Relaxed structures: HfSeS on PtSeTe

In the stack, the two sheets are strained by up to about 3% to share a cell.

The stack (Hf13Pt12S13Se25Te12), relaxed in r2SCAN+rVV10:
75
Lattice="13.289 0 0 6.6445 11.5086 0 0 0 23.2784" pbc="T T F"
Se 2.215 -0.001 7.003
Se 8.858 -0.001 7.002
Se 5.536 1.917 7.002
Se 12.182 1.918 7.004
Se 2.214 3.837 7.003
Se 8.86 3.836 7.002
Se 5.537 5.755 7.002
Se 12.182 5.755 7.002
Se 8.861 7.672 7.002
Se 15.503 7.674 7.001
Se 5.537 9.591 7.003
Se 12.182 9.59 7.001
Pt 0 0 8.314
Pt 3.321 1.917 8.311
Pt 9.967 1.917 8.311
Pt 6.644 3.835 8.307
Pt 13.289 3.837 8.312
Pt 9.969 5.754 8.309
Pt 16.61 5.757 8.309
Pt 6.646 7.673 8.308
Pt 13.289 7.673 8.309
Pt 9.968 9.59 8.31
Pt 16.611 9.592 8.31
Pt 13.288 11.507 8.309
Te 4.428 -0.001 9.728
Te 7.747 1.913 9.722
Te 14.395 1.92 9.731
Te 4.425 3.84 9.717
Te 11.074 3.832 9.727
Te 7.755 5.752 9.715
Te 14.395 5.759 9.728
Te 4.432 7.678 9.721
Te 11.078 7.671 9.728
Te 7.758 9.591 9.727
Te 14.395 9.591 9.73
Te 17.719 11.507 9.73
S 2.355 0.759 13.277
S 12.066 1.647 13.274
S 8.494 2.535 13.287
S 4.914 3.413 13.292
S 14.623 4.295 13.281
S 11.043 5.189 13.281
S 7.463 6.074 13.295
S 17.174 6.951 13.287
S 13.598 7.84 13.277
S 10.017 8.732 13.279
S 6.438 9.615 13.281
S 16.156 10.498 13.279
S 12.581 11.384 13.279
Hf 0.31 0.171 14.671
Hf 10.021 1.056 14.672
Hf 6.443 1.94 14.675
Hf 2.865 2.825 14.674
Hf 12.577 3.71 14.672
Hf 9 4.596 14.676
Hf 5.421 5.482 14.677
Hf 15.133 6.367 14.673
Hf 11.555 7.251 14.672
Hf 7.977 8.138 14.674
Hf 17.688 9.024 14.673
Hf 14.11 9.909 14.671
Hf 10.531 10.793 14.672
Se 7.978 0.465 16.279
Se 4.399 1.348 16.279
Se 14.109 2.235 16.28
Se 10.535 3.121 16.281
Se 6.956 4.006 16.281
Se 3.375 4.89 16.28
Se 13.087 5.776 16.279
Se 9.511 6.663 16.28
Se 5.93 7.549 16.28
Se 15.643 8.433 16.279
Se 12.066 9.318 16.278
Se 8.487 10.204 16.279
Se 18.199 11.09 16.28
